Relaxed surfaces of AgZnGaS3 (Cm)

Miller indices refer to the conventional cell with roughly a = 13.1 Å, b = 3.8 Å, c = 5.7 Å, beta = 115.8°. A slab's termination, or an adsorbate's site, needn't be the most stable one. Unless it was free, the lattice is the bulk crystal's, which may come from another functional.

A (010) slab (9 Ag, 9 Ga, 27 S and 9 Zn atoms), relaxed in r2SCAN+rVV10 with the first 18 atoms held:
54
Lattice="5.6347 0 0 0.0257 11.6038 0 0 0 29.5285" pbc="T T F"
Ga 2.839 1.901 12.873
S 4.236 3.699 12.873
Ag 2.854 5.804 12.873
S 4.31 7.867 12.873
Zn 2.758 9.666 12.873
S 3.988 11.588 12.873
Ag 0.023 0.002 14.764
S 1.48 2.065 14.764
Zn 5.562 3.864 14.764
S 1.158 5.786 14.764
Ga 0.035 7.703 14.764
S 1.432 9.501 14.764
Ga 2.839 1.901 16.655
S 4.236 3.699 16.655
Ag 2.854 5.804 16.655
S 4.31 7.867 16.655
Zn 2.758 9.666 16.655
S 3.988 11.588 16.655
S 1.044 5.764 6.72
S 1.52 9.402 7.068
S 1.541 2.075 7.185
Zn 0.282 3.86 7.674
Ga 0.391 7.625 7.664
Ag 0.406 11.535 7.694
Ag 2.599 5.813 8.756
Ga 2.803 1.922 9.023
Zn 2.726 9.689 9
S 3.974 11.596 9.032
S 4.168 3.794 9.123
S 4.298 7.786 9.143
S 1.207 5.787 10.917
Ag 0.027 11.6 10.935
S 1.488 2.062 10.993
Zn 5.566 3.863 10.996
Ga 0.044 7.692 11.026
S 1.449 9.486 10.964
S 1.488 2.062 18.535
Zn 5.566 3.863 18.532
Ga 0.044 7.692 18.503
S 1.207 5.787 18.611
S 1.449 9.486 18.564
Ag 0.027 11.6 18.593
S 4.168 3.794 20.405
S 4.298 7.786 20.385
Ga 2.803 1.922 20.505
Zn 2.726 9.689 20.528
S 3.974 11.596 20.497
Ag 2.599 5.813 20.773
Ag 0.406 11.535 21.834
Zn 0.282 3.86 21.854
Ga 0.391 7.625 21.865
S 1.541 2.075 22.343
S 1.52 9.402 22.46
S 1.044 5.764 22.809
